Relaxed structures from a DFT study of an adatom of H on free-standing monolayer PdS2 (pentagonal)

They can include metastable forms and reference structures, such as a clean host or a free molecule. Learned potentials proposed many of the starting structures, and made any amorphous part.

A slab (HPd24S48, charge +2, net moment 1 μB), relaxed in r2SCAN+rVV10:
73
Lattice="16.2222 11.0517 0 -16.2222 11.0517 0 0 0 17" pbc="T T F"
S -1.195 1.286 7.303
S -2.738 4.009 7.379
S 2.706 4.006 7.361
S -6.54 6.756 7.425
S -1.142 6.764 7.376
S 4.281 6.764 7.397
S 9.682 6.752 7.427
S -13.525 9.512 7.394
S -8.134 9.52 7.439
S -2.729 9.525 7.412
S 2.681 9.52 7.395
S 8.083 9.517 7.413
S 13.446 9.48 7.373
S -11.918 12.279 7.423
S -6.54 12.279 7.443
S -1.134 12.28 7.417
S 4.274 12.286 7.413
S 9.678 12.284 7.402
S -8.134 15.041 7.43
S -2.734 15.034 7.422
S 2.679 15.039 7.419
S 8.087 15.048 7.429
S -1.134 17.775 7.405
S 4.29 17.795 7.413
Pd -0.571 3.401 7.993
Pd 2.127 6.151 8.016
Pd -0.578 8.91 8.041
Pd -14.063 11.693 8.043
Pd 2.125 11.67 8.049
Pd 12.921 11.662 8.003
Pd -0.604 19.928 8.016
Pd 4.838 3.387 8.058
Pd -8.689 6.144 8.074
Pd 7.532 6.145 8.062
Pd -3.285 6.152 8.05
Pd -11.387 8.899 8.068
Pd -5.983 8.907 8.069
Pd 4.828 8.912 8.054
Pd 10.231 8.906 8.062
Pd -8.687 11.673 8.086
Pd -3.28 11.673 8.077
Pd 7.531 11.669 8.055
Pd -5.984 14.431 8.075
Pd -0.58 14.43 8.065
Pd 4.829 14.434 8.071
Pd 10.237 14.437 8.053
Pd -3.285 17.188 8.073
Pd 2.133 17.192 8.058
S -0.002 22.095 8.428
S -3.831 2.769 8.675
S 1.592 2.81 8.663
S -5.431 5.536 8.709
S -0.026 5.544 8.662
S 5.379 5.543 8.695
S -9.243 8.294 8.718
S -3.83 8.302 8.705
S 1.572 8.298 8.682
S 6.976 8.299 8.699
S -10.836 11.054 8.732
S -5.427 11.055 8.718
S -0.021 11.058 8.702
S 5.38 11.064 8.697
S 10.787 11.064 8.691
S -9.238 13.829 8.725
S -3.834 13.825 8.727
S 1.569 13.819 8.71
S 6.978 13.818 8.703
S -5.431 16.582 8.713
S -0.014 16.582 8.715
S 5.383 16.585 8.721
S -3.846 19.343 8.719
S 1.568 19.348 8.684
H -0.368 0.309 9.697

A slab (HPd24S48, charge +1), relaxed in r2SCAN+rVV10:
73
Lattice="16.2222 11.0517 0 -16.2222 11.0517 0 0 0 17" pbc="T T F"
S -1.198 1.288 7.307
S -2.741 4.008 7.386
S 2.713 4.008 7.372
S -6.545 6.758 7.432
S -1.146 6.768 7.38
S 4.285 6.762 7.398
S 9.682 6.752 7.438
S -13.518 9.511 7.422
S -2.733 9.525 7.417
S 2.686 9.525 7.395
S 8.083 9.514 7.416
S 13.443 9.475 7.39
S -1.136 12.282 7.428
S 4.279 12.285 7.419
S 9.674 12.288 7.408
S -8.132 15.04 7.44
S -2.738 15.03 7.444
S 2.683 15.042 7.442
S 8.084 15.047 7.439
S -1.135 17.772 7.43
S 4.296 17.79 7.446
S -8.135 9.522 7.455
S -11.912 12.274 7.45
S -6.54 12.277 7.455
Pd -0.572 3.401 7.997
Pd 2.129 6.152 8.022
Pd -0.578 8.911 8.046
Pd 12.919 11.661 8.01
Pd -0.605 19.927 8.032
Pd 4.842 3.386 8.074
Pd -8.687 6.144 8.099
Pd 7.533 6.145 8.077
Pd -3.288 6.152 8.054
Pd -11.383 8.896 8.098
Pd -5.985 8.907 8.089
Pd 4.832 8.912 8.057
Pd 10.229 8.908 8.078
Pd -14.061 11.693 8.061
Pd -8.686 11.674 8.113
Pd -3.283 11.671 8.089
Pd 2.128 11.67 8.061
Pd 7.532 11.668 8.067
Pd -5.986 14.43 8.097
Pd -0.581 14.429 8.085
Pd 4.832 14.431 8.09
Pd 10.235 14.439 8.068
Pd -3.287 17.186 8.093
Pd 2.136 17.192 8.088
S -0.002 22.096 8.428
S -3.833 2.767 8.683
S 1.591 2.812 8.669
S -5.433 5.54 8.725
S -0.026 5.546 8.663
S 5.38 5.543 8.71
S -3.831 8.299 8.719
S 1.575 8.3 8.684
S 6.977 8.3 8.719
S -5.428 11.056 8.748
S -0.02 11.056 8.712
S 5.382 11.061 8.716
S 10.784 11.068 8.703
S 1.57 13.816 8.729
S 6.981 13.816 8.732
S -5.435 16.584 8.74
S -0.013 16.578 8.738
S -3.851 19.34 8.737
S 1.566 19.348 8.708
S -9.238 8.295 8.754
S -10.83 11.05 8.764
S -9.235 13.834 8.752
S -3.838 13.818 8.752
S 5.39 16.578 8.757
H -0.376 0.314 9.693

A slab (HPd24S48, charge +1), relaxed in r2SCAN+rVV10:
73
Lattice="16.2222 11.0517 0 -16.2222 11.0517 0 0 0 17" pbc="T T F"
H 0.26 21.868 6.816
S -1.408 1.441 7.996
S 0.073 22.05 8.145
S -13.383 9.471 8.202
S 13.338 9.461 8.34
S 2.773 4.057 8.498
S -1.184 17.717 8.528
S -2.809 4.069 8.554
S -11.819 12.304 8.563
S 4.346 17.752 8.581
S -1.163 6.801 8.695
Pd -14.031 11.681 8.672
S 9.652 12.291 8.712
S 2.695 15.015 8.727
Pd -0.636 19.935 8.693
S -6.538 6.767 8.813
S 4.299 6.785 8.759
S 9.668 6.751 8.791
S -8.108 9.526 8.811
S 2.687 9.527 8.821
S 8.072 9.517 8.797
S 4.28 12.267 8.814
S -8.122 15.039 8.82
S -2.752 14.996 8.786
S 8.083 15.051 8.794
Pd -0.601 3.394 8.933
S -2.736 9.535 8.857
S -6.528 12.281 8.88
S -1.139 12.273 8.864
Pd 12.92 11.662 9.049
Pd -11.362 8.888 9.196
Pd 2.146 17.217 9.159
Pd 4.847 3.391 9.318
Pd 2.128 6.137 9.287
Pd -3.29 17.187 9.327
Pd -8.693 6.152 9.431
Pd -3.294 6.164 9.385
Pd 10.244 8.917 9.364
Pd 7.533 11.673 9.445
Pd -0.576 14.444 9.413
Pd 4.834 14.431 9.42
Pd 10.242 14.434 9.373
S 1.526 19.44 9.439
S 1.538 2.691 9.489
Pd 7.528 6.143 9.453
Pd -5.979 8.908 9.502
Pd -0.574 8.907 9.452
Pd 4.836 8.917 9.468
Pd -8.693 11.672 9.453
Pd -3.285 11.676 9.533
Pd 2.127 11.675 9.475
Pd -5.981 14.44 9.501
S -0.027 5.454 9.832
S -3.793 2.745 9.855
S -10.883 11.033 9.938
S 10.847 11.075 9.934
S 0.009 16.65 9.88
S -3.783 19.38 9.858
S -9.28 8.304 10.049
S 5.358 16.603 10.013
S -5.424 5.52 10.075
S 5.365 5.528 10.056
S -3.828 8.288 10.142
S 1.571 8.253 10.061
S 6.985 8.296 10.11
S -0.011 11.053 10.146
S 5.39 11.067 10.128
S -9.264 13.825 10.092
S 6.979 13.829 10.094
S 1.574 13.854 10.071
S -5.412 16.612 10.085
S -5.432 11.056 10.184
S -3.83 13.838 10.161

A slab (HPd24S48, net moment 1 μB), relaxed in r2SCAN+rVV10:
73
Lattice="16.2222 11.0517 0 -16.2222 11.0517 0 0 0 17" pbc="T T F"
S -1.23 1.332 7.265
S -2.77 4.056 7.368
S -6.565 6.781 7.524
S -1.136 6.789 7.472
S -2.735 9.553 7.533
S 2.64 3.949 7.648
S 4.263 6.736 7.6
S -8.159 9.533 7.596
S 2.691 9.508 7.565
S 8.115 9.51 7.616
S -6.562 12.302 7.61
S -1.131 12.303 7.593
S 4.284 12.276 7.596
S 9.699 12.277 7.578
S -8.142 15.049 7.631
S 2.684 15.032 7.643
S 8.072 15.045 7.565
S 9.696 6.77 7.657
S -12.04 12.248 7.709
S -2.707 15.084 7.677
S 4.268 17.8 7.705
S -1.074 17.849 7.834
S -13.588 9.48 7.908
S 13.661 9.531 7.852
Pd -0.644 3.394 8.035
Pd -3.289 6.181 8.107
Pd -8.686 6.145 8.235
Pd 2.099 6.129 8.218
Pd -5.995 8.926 8.196
Pd -0.586 8.921 8.171
Pd 4.834 8.895 8.233
Pd -3.285 11.69 8.226
Pd 2.132 11.655 8.234
Pd 7.552 11.664 8.239
Pd 12.996 11.721 8.191
Pd 10.237 14.452 8.159
Pd 4.788 3.362 8.299
Pd 7.533 6.146 8.273
Pd 10.27 8.927 8.285
Pd -8.711 11.679 8.265
Pd -5.99 14.446 8.278
Pd -0.568 14.428 8.312
Pd 4.84 14.419 8.268
Pd -11.395 8.894 8.37
Pd 2.149 17.15 8.405
Pd -3.254 17.223 8.368
Pd -14.134 11.643 8.544
S -3.812 2.836 8.717
Pd -0.501 19.921 8.704
S -0.076 5.535 8.776
S -5.423 5.556 8.783
S -3.838 8.314 8.815
S 1.551 8.287 8.836
S 1.445 2.781 8.929
S 5.374 5.523 8.899
S -9.22 8.294 8.915
S 6.981 8.299 8.904
S 5.399 11.047 8.877
S -5.434 11.066 8.872
S -0.025 11.053 8.864
S 10.838 11.096 8.888
S -9.265 13.825 8.917
S -3.841 13.829 8.92
S 1.586 13.789 8.924
S 6.998 13.815 8.883
S -5.422 16.593 8.947
S 5.414 16.562 8.945
S -10.845 11.061 8.968
S -3.83 19.375 9.017
S 0.002 16.535 9.063
S 1.661 19.239 9.24
H -0.775 0.67 9.495
S 0.221 21.886 9.735

A slab (HPd24S48, net moment 1 μB), relaxed in r2SCAN+rVV10:
73
Lattice="16.2222 11.0517 0 -16.2222 11.0517 0 0 0 17" pbc="T T F"
S -1.244 1.335 6.829
S -2.795 4.068 6.915
S -1.158 6.801 7.011
S -6.583 6.788 7.085
S 4.25 6.752 7.122
S -8.175 9.54 7.145
S 2.673 9.526 7.108
S 8.093 9.526 7.143
S -2.752 9.562 7.082
S -6.575 12.309 7.143
S -1.146 12.311 7.14
S 9.676 12.294 7.12
S -8.156 15.059 7.147
S 8.052 15.058 7.13
S 2.631 3.966 7.151
S 9.678 6.78 7.167
S -12.038 12.259 7.214
S 4.266 12.293 7.157
S 2.669 15.048 7.215
S -2.722 15.086 7.203
S 13.628 9.539 7.314
S -1.092 17.846 7.333
S 4.251 17.81 7.278
S -13.598 9.486 7.428
Pd -0.665 3.401 7.56
Pd 2.087 6.142 7.736
Pd -3.307 6.191 7.66
Pd -6.012 8.935 7.747
Pd -0.603 8.93 7.714
Pd 12.978 11.731 7.717
Pd 10.22 14.462 7.715
Pd 4.778 3.375 7.81
Pd -8.704 6.157 7.802
Pd 7.518 6.157 7.79
Pd 4.817 8.908 7.769
Pd 10.25 8.936 7.797
Pd -8.724 11.691 7.8
Pd -3.301 11.7 7.77
Pd 2.114 11.668 7.789
Pd 7.533 11.676 7.787
Pd 4.824 14.432 7.839
Pd -6.006 14.457 7.802
Pd -11.41 8.906 7.921
Pd -0.586 14.438 7.856
Pd -3.271 17.23 7.874
Pd -14.14 11.653 8.016
Pd 2.127 17.168 7.964
Pd -0.522 19.928 8.169
S -3.827 2.84 8.264
S -0.084 5.542 8.298
S -5.439 5.565 8.344
S 1.436 2.787 8.422
S 5.359 5.535 8.418
S -3.854 8.325 8.367
S 1.537 8.295 8.371
S 6.965 8.307 8.43
S -5.45 11.078 8.414
S -0.043 11.061 8.413
S 5.382 11.055 8.429
S 10.822 11.099 8.409
S -9.279 13.841 8.438
S 6.982 13.824 8.447
S -9.236 8.31 8.473
S -10.861 11.08 8.497
S -3.859 13.841 8.454
S 1.563 13.8 8.486
S -5.439 16.608 8.46
S 5.399 16.574 8.519
S -3.841 19.389 8.508
S -0.027 16.553 8.596
S 1.618 19.269 8.764
S 0.082 22.008 9.078
H 0.736 21.547 10.171

A slab (HPd24S48, charge +1), relaxed in HSE06:
73
Lattice="16.2796 11.0471 0 -16.2796 11.0471 0 0 0 17" pbc="T T F"
S -1.211 1.293 7.329
S -2.738 4.006 7.419
S 2.731 4.015 7.405
S -1.156 6.766 7.433
S -13.563 9.514 7.408
S 13.491 9.467 7.392
S 9.696 12.282 7.432
S -1.15 17.762 7.43
S 4.302 17.78 7.443
S 9.705 6.748 7.468
S -6.574 6.755 7.457
S 4.289 6.761 7.45
S -8.155 9.519 7.471
S -2.733 9.518 7.465
S 2.7 9.519 7.455
S 8.113 9.508 7.454
S -11.964 12.273 7.462
S -6.57 12.272 7.483
S -1.148 12.272 7.471
S 4.284 12.274 7.461
S -8.155 15.035 7.47
S -2.744 15.019 7.466
S 2.697 15.031 7.46
S 8.119 15.038 7.462
Pd -0.571 3.405 8.015
Pd -14.113 11.69 8.044
Pd 12.961 11.654 8.004
Pd -0.612 19.917 8.001
Pd 4.859 3.387 8.084
Pd -8.72 6.142 8.096
Pd -3.301 6.15 8.076
Pd 7.558 6.143 8.098
Pd 2.135 6.153 8.058
Pd -11.427 8.893 8.075
Pd -6.008 8.904 8.101
Pd -0.58 8.909 8.085
Pd 4.848 8.91 8.093
Pd 10.262 8.903 8.087
Pd -8.718 11.669 8.114
Pd -3.296 11.665 8.11
Pd 2.133 11.667 8.093
Pd 7.556 11.664 8.084
Pd -6.009 14.424 8.109
Pd -0.586 14.424 8.093
Pd 4.847 14.426 8.096
Pd 10.269 14.432 8.074
Pd -3.301 17.176 8.088
Pd 2.142 17.186 8.069
S -0.002 22.088 8.393
S -3.855 2.761 8.671
S 1.595 2.809 8.658
S -5.45 5.537 8.717
S -0.022 5.542 8.679
S 5.406 5.539 8.719
S -9.285 8.294 8.725
S -3.856 8.294 8.726
S 1.573 8.298 8.712
S 6.996 8.297 8.728
S -10.866 11.043 8.734
S -5.445 11.053 8.745
S -0.016 11.056 8.729
S 5.409 11.06 8.727
S 10.83 11.065 8.687
S -9.277 13.827 8.742
S -3.861 13.815 8.747
S 1.566 13.819 8.726
S 6.996 13.815 8.724
S -5.446 16.579 8.731
S -0.007 16.579 8.708
S 5.412 16.577 8.729
S -3.871 19.331 8.714
S 1.559 19.347 8.656
H -0.344 0.273 9.671

A slab (HPd24S48, charge +1), relaxed in HSE06:
73
Lattice="16.2796 11.0471 0 -16.2796 11.0471 0 0 0 17" pbc="T T F"
H 0.273 21.868 6.874
S -1.393 1.433 8.046
S -13.455 9.48 8.239
S -16.21 10.999 8.197
S 13.396 9.445 8.361
S 2.786 4.053 8.533
S -2.793 4.051 8.552
S -11.884 12.297 8.599
S -1.194 17.713 8.554
S 4.34 17.751 8.557
S -1.168 6.789 8.691
Pd -14.089 11.681 8.727
S 9.681 12.279 8.685
S 2.703 15.01 8.703
S 8.117 15.04 8.747
Pd -0.641 19.923 8.722
S 9.695 6.742 8.799
S -6.571 6.764 8.768
S 4.304 6.774 8.769
S -8.136 9.525 8.786
S -2.737 9.526 8.827
S 2.703 9.518 8.804
S 8.107 9.504 8.783
S -1.152 12.269 8.84
S 4.285 12.259 8.782
S -8.148 15.032 8.831
S -2.758 14.993 8.787
S -6.563 12.276 8.868
Pd -0.593 3.397 8.963
Pd 12.959 11.651 9.036
Pd 2.149 17.207 9.14
Pd -11.41 8.884 9.173
Pd 4.865 3.39 9.329
Pd 2.135 6.138 9.29
Pd -3.307 6.157 9.342
Pd 10.274 14.425 9.319
Pd -3.305 17.176 9.328
Pd -8.725 6.146 9.369
Pd 7.553 6.14 9.445
Pd -6.003 8.902 9.45
Pd -0.578 8.904 9.417
Pd 4.851 8.913 9.441
Pd 10.274 8.908 9.35
Pd -8.724 11.665 9.433
Pd 2.133 11.669 9.431
Pd 7.557 11.666 9.397
Pd -0.581 14.436 9.386
Pd 4.848 14.424 9.365
S 1.521 19.422 9.444
S 1.551 2.707 9.52
Pd -3.298 11.666 9.492
Pd -6.005 14.43 9.484
S -3.824 2.741 9.81
S -0.026 5.466 9.825
S -3.816 19.368 9.846
S -10.907 11.021 9.918
S 10.882 11.073 9.889
S 0.016 16.634 9.858
S 5.386 16.595 9.939
S -5.443 5.519 9.997
S 5.392 5.529 10.039
S -9.319 8.295 9.984
S 1.569 8.262 10.022
S 1.573 13.845 10.013
S 6.995 13.825 10.017
S -3.852 8.281 10.072
S 7 8.298 10.071
S -5.445 11.046 10.126
S -0.007 11.051 10.086
S 5.414 11.067 10.066
S -9.3 13.817 10.07
S -3.853 13.824 10.117
S -5.429 16.6 10.062

A slab (HPd24S48, net moment 1 μB), relaxed in HSE06:
73
Lattice="16.2796 11.0471 0 -16.2796 11.0471 0 0 0 17" pbc="T T F"
S -1.259 1.34 7.297
S -2.766 4.042 7.4
S -6.596 6.774 7.527
S -1.144 6.778 7.494
S -2.733 9.544 7.536
S 4.273 6.732 7.619
S -8.181 9.526 7.603
S 2.707 9.502 7.58
S 8.147 9.503 7.637
S -6.591 12.295 7.611
S -1.141 12.295 7.595
S 4.291 12.269 7.612
S 9.724 12.266 7.602
S -8.165 15.041 7.643
S 8.106 15.034 7.575
S 2.659 3.946 7.666
S 9.721 6.766 7.672
S -12.078 12.242 7.724
S 2.702 15.027 7.658
S -2.712 15.074 7.678
S 4.277 17.793 7.732
S -1.092 17.84 7.83
S -13.618 9.476 7.924
S 13.696 9.524 7.861
Pd -0.642 3.396 8.063
Pd -3.301 6.174 8.101
Pd -8.716 6.14 8.228
Pd 2.11 6.126 8.221
Pd -6.016 8.92 8.178
Pd -0.587 8.914 8.165
Pd 4.85 8.891 8.234
Pd 2.138 11.65 8.228
Pd -3.295 11.682 8.208
Pd 7.575 11.657 8.241
Pd 13.022 11.713 8.198
Pd 10.27 14.444 8.156
Pd 4.811 3.36 8.298
Pd 7.56 6.143 8.273
Pd 10.301 8.921 8.292
Pd -8.737 11.674 8.259
Pd -6.011 14.438 8.265
Pd -0.572 14.422 8.296
Pd 4.857 14.413 8.267
Pd -11.43 8.89 8.377
Pd 2.154 17.145 8.402
Pd -3.269 17.213 8.357
Pd -14.17 11.635 8.55
S -3.842 2.832 8.712
Pd -0.508 19.911 8.685
S -0.063 5.536 8.774
S -5.439 5.554 8.753
S -3.86 8.31 8.781
S 1.551 8.286 8.818
S -0.02 11.049 8.836
S -5.444 11.06 8.834
S 1.458 2.781 8.92
S 5.401 5.521 8.883
S -9.254 8.29 8.894
S 6.997 8.295 8.89
S 5.421 11.043 8.862
S 10.872 11.089 8.888
S -9.3 13.82 8.898
S -3.861 13.821 8.886
S 1.579 13.785 8.898
S 7.015 13.811 8.863
S -5.435 16.584 8.923
S 5.444 16.554 8.93
S -10.87 11.058 8.951
S 0.003 16.532 9.028
S -3.851 19.363 9
S 1.65 19.236 9.215
H -0.742 0.673 9.491
S 0.24 21.866 9.703

A slab (HPd24S48, charge -1), relaxed in r2SCAN+rVV10:
73
Lattice="16.2222 11.0517 0 -16.2222 11.0517 0 0 0 17" pbc="T T F"
S -1.335 1.374 7.288
S -2.794 4.07 7.554
S -1.137 6.797 7.708
S 2.653 3.949 7.83
S 4.269 6.742 7.839
S -6.572 6.78 7.796
S -2.736 9.555 7.81
S 9.672 12.269 7.834
S 8.048 15.047 7.839
S 9.692 6.77 7.875
S -8.154 9.524 7.869
S 2.684 9.514 7.851
S 8.103 9.519 7.871
S -11.985 12.251 7.888
S -6.546 12.301 7.86
S -1.125 12.299 7.887
S 4.274 12.279 7.912
S -8.133 15.049 7.864
S -2.698 15.075 7.936
S 13.661 9.559 7.976
S 2.682 15.033 7.964
S -1.081 17.832 8.044
S 4.263 17.798 8.02
S -13.558 9.456 8.118
Pd -0.668 3.419 8.161
Pd -3.293 6.18 8.342
Pd 12.922 11.727 8.333
Pd 2.102 6.12 8.435
Pd -0.59 8.916 8.44
Pd 10.223 14.449 8.394
Pd 4.799 3.363 8.511
Pd -8.689 6.146 8.527
Pd 7.534 6.145 8.505
Pd -5.992 8.923 8.466
Pd 4.828 8.894 8.503
Pd 10.267 8.929 8.5
Pd -8.693 11.677 8.515
Pd -3.281 11.69 8.504
Pd 2.125 11.654 8.543
Pd 7.536 11.666 8.518
Pd -5.984 14.45 8.523
H -0.58 0.609 8.575
Pd -11.379 8.892 8.643
Pd -0.567 14.426 8.6
Pd 4.836 14.419 8.585
Pd -3.256 17.223 8.579
Pd -14.081 11.618 8.68
Pd 2.138 17.161 8.699
S -3.818 2.832 8.909
Pd -0.492 19.924 8.851
S 1.409 2.736 9.026
S -5.415 5.539 9.026
S -0.071 5.509 8.976
S 5.374 5.521 9.134
S -3.837 8.308 9.086
S 1.543 8.264 9.093
S -5.431 11.065 9.135
S 10.828 11.088 9.133
S -9.26 13.827 9.149
S -9.206 8.298 9.21
S 6.979 8.291 9.153
S -0.031 11.042 9.161
S 5.391 11.038 9.179
S -10.832 11.075 9.195
S -3.841 13.833 9.184
S 1.578 13.788 9.239
S 7 13.816 9.177
S -5.424 16.605 9.173
S -3.806 19.397 9.173
S -0.021 16.549 9.323
S 5.417 16.562 9.257
S 1.635 19.274 9.473
S 0.159 21.982 9.712

A slab (HPd24S48, charge -1), relaxed in r2SCAN+rVV10:
73
Lattice="16.2222 11.0517 0 -16.2222 11.0517 0 0 0 17" pbc="T T F"
S -1.256 1.304 6.827
S -2.765 4.021 6.95
S -1.127 6.776 7.02
S -6.563 6.764 7.099
S -8.162 9.522 7.147
S -2.737 9.546 7.067
S 2.687 9.511 7.14
S -6.562 12.3 7.141
S -1.127 12.304 7.137
S 2.64 3.948 7.199
S 4.267 6.739 7.156
S 9.69 6.775 7.203
S 8.111 9.52 7.211
S -12.033 12.255 7.228
S 4.281 12.276 7.198
S 9.688 12.26 7.2
S 2.684 15.036 7.235
S 8.065 15.037 7.155
S -8.141 15.052 7.175
S -2.704 15.086 7.205
S 4.261 17.799 7.307
S 13.66 9.568 7.377
S -1.082 17.86 7.367
S -13.585 9.468 7.463
Pd -0.644 3.39 7.601
Pd -3.282 6.162 7.66
Pd -5.995 8.918 7.741
Pd -0.594 8.915 7.714
Pd 10.234 14.438 7.747
Pd 4.79 3.365 7.844
Pd -8.686 6.141 7.82
Pd 2.102 6.128 7.771
Pd 7.532 6.144 7.83
Pd 4.828 8.893 7.812
Pd -8.707 11.675 7.802
Pd -3.282 11.687 7.753
Pd 2.125 11.656 7.812
Pd 7.538 11.666 7.849
Pd 12.952 11.721 7.78
Pd -5.987 14.445 7.81
Pd -11.394 8.893 7.94
Pd 10.268 8.925 7.861
Pd -0.573 14.431 7.86
Pd 4.836 14.419 7.869
Pd -3.256 17.226 7.893
Pd -14.125 11.639 8.043
Pd 2.138 17.155 7.99
Pd -0.497 19.934 8.218
S -3.812 2.827 8.318
S -5.406 5.539 8.349
S -0.068 5.526 8.332
S 1.427 2.758 8.449
S -3.838 8.309 8.352
S 1.537 8.278 8.391
S -0.036 11.048 8.416
S -5.429 11.061 8.397
S -3.839 13.827 8.445
S 5.372 5.521 8.456
S -9.215 8.297 8.485
S 6.974 8.291 8.48
S 5.384 11.04 8.484
S -10.846 11.07 8.499
S 10.825 11.079 8.518
S -9.262 13.82 8.455
S 1.571 13.789 8.5
S 6.994 13.819 8.485
S -5.421 16.592 8.479
S 5.417 16.561 8.541
S -3.811 19.382 8.541
S -0.02 16.544 8.611
S 1.636 19.251 8.802
S 0.126 21.996 9.162
H 0.866 21.46 10.173

A slab (HPd24S48, charge -1), relaxed in HSE06:
73
Lattice="16.2796 11.0471 0 -16.2796 11.0471 0 0 0 17" pbc="T T F"
S -1.371 1.389 7.299
S -2.793 4.06 7.548
S -1.143 6.786 7.691
S 2.666 3.941 7.832
S 4.279 6.733 7.817
S -6.599 6.776 7.751
S -8.176 9.521 7.828
S -2.739 9.548 7.761
S 2.701 9.504 7.803
S -6.579 12.298 7.823
S -1.138 12.295 7.824
S 9.7 12.256 7.82
S -8.158 15.043 7.847
S 8.084 15.037 7.79
S 9.718 6.768 7.86
S 8.139 9.512 7.853
S -12.033 12.247 7.881
S 4.284 12.27 7.853
S 2.699 15.029 7.898
S -2.705 15.073 7.893
S 13.713 9.562 7.984
S -1.098 17.83 8.015
S 4.274 17.794 7.981
S -13.593 9.452 8.111
Pd -0.676 3.421 8.155
Pd -3.303 6.176 8.297
Pd 12.958 11.731 8.323
Pd 10.256 14.442 8.346
Pd 2.111 6.119 8.402
Pd -6.013 8.92 8.402
Pd -0.592 8.914 8.379
Pd -3.292 11.685 8.432
Pd 4.818 3.361 8.487
Pd -8.718 6.141 8.46
Pd 7.559 6.144 8.474
Pd 4.843 8.889 8.451
Pd 10.3 8.926 8.478
Pd 2.133 11.65 8.462
Pd -8.723 11.673 8.47
Pd 7.559 11.661 8.469
Pd -6.004 14.444 8.474
Pd -0.571 14.422 8.523
Pd 4.851 14.413 8.508
Pd -3.269 17.22 8.539
Pd -11.415 8.887 8.602
Pd 2.147 17.151 8.637
H -0.579 0.595 8.695
Pd -14.127 11.61 8.675
Pd -0.487 19.913 8.831
S -3.85 2.84 8.869
S -5.43 5.539 8.95
S -0.058 5.521 8.942
S 1.416 2.737 9.004
S -3.859 8.311 9.006
S 1.542 8.27 9.019
S 5.4 5.522 9.086
S -9.24 8.292 9.133
S 6.993 8.292 9.098
S -0.023 11.045 9.066
S 5.409 11.037 9.099
S -10.858 11.069 9.142
S -5.439 11.062 9.053
S 10.854 11.083 9.105
S -9.295 13.821 9.099
S -3.858 13.827 9.104
S 1.576 13.784 9.134
S 7.011 13.815 9.093
S -5.436 16.596 9.116
S -3.826 19.389 9.135
S -0.012 16.539 9.24
S 5.445 16.551 9.17
S 1.642 19.254 9.42
S 0.185 21.953 9.701

A slab (HPd24S48, charge -1), relaxed in HSE06:
73
Lattice="16.2796 11.0471 0 -16.2796 11.0471 0 0 0 17" pbc="T T F"
S -1.28 1.317 6.849
S -2.765 4.021 6.975
S -6.589 6.761 7.107
S -1.132 6.77 7.059
S -2.738 9.539 7.089
S -1.138 12.295 7.144
S 2.656 3.943 7.229
S 4.277 6.733 7.176
S 9.716 6.769 7.205
S -8.179 9.518 7.157
S 2.703 9.504 7.155
S 8.145 9.514 7.216
S 9.713 12.25 7.205
S -12.07 12.253 7.242
S -6.589 12.294 7.151
S 4.288 12.268 7.198
S -8.163 15.043 7.186
S 2.702 15.029 7.225
S 8.1 15.031 7.153
S -2.708 15.077 7.205
S 4.274 17.793 7.308
S 13.71 9.566 7.38
S -1.099 17.854 7.354
S -13.614 9.464 7.463
Pd -0.652 3.393 7.619
Pd -3.291 6.159 7.666
Pd -6.014 8.914 7.736
Pd -0.594 8.912 7.721
Pd -3.292 11.682 7.748
Pd 10.268 14.431 7.733
Pd 4.812 3.363 7.847
Pd -8.714 6.138 7.805
Pd 2.113 6.125 7.782
Pd 7.559 6.142 7.823
Pd 4.845 8.889 7.807
Pd 10.301 8.921 7.848
Pd -8.733 11.67 7.798
Pd 2.133 11.652 7.798
Pd 7.563 11.661 7.834
Pd 12.989 11.721 7.774
Pd -6.007 14.44 7.799
Pd -0.575 14.426 7.837
Pd 4.853 14.413 7.846
Pd -11.428 8.889 7.931
Pd -3.27 17.22 7.873
Pd -14.164 11.629 8.046
Pd 2.147 17.15 7.963
Pd -0.497 19.926 8.197
S -3.841 2.829 8.298
S -5.42 5.534 8.321
S -0.052 5.532 8.341
S -3.86 8.307 8.339
S 1.435 2.75 8.443
S 5.403 5.521 8.441
S 1.539 8.279 8.378
S -5.439 11.058 8.374
S -0.026 11.05 8.393
S -9.295 13.815 8.436
S -3.857 13.825 8.415
S 7.009 13.816 8.448
S -5.433 16.587 8.446
S -9.251 8.292 8.458
S 6.994 8.29 8.454
S 5.409 11.039 8.453
S -10.872 11.066 8.477
S 10.854 11.072 8.495
S 1.57 13.789 8.458
S 5.444 16.553 8.503
S -3.83 19.376 8.508
S -0.012 16.543 8.56
S 1.637 19.245 8.76
S 0.15 21.974 9.136
H 0.87 21.428 10.151
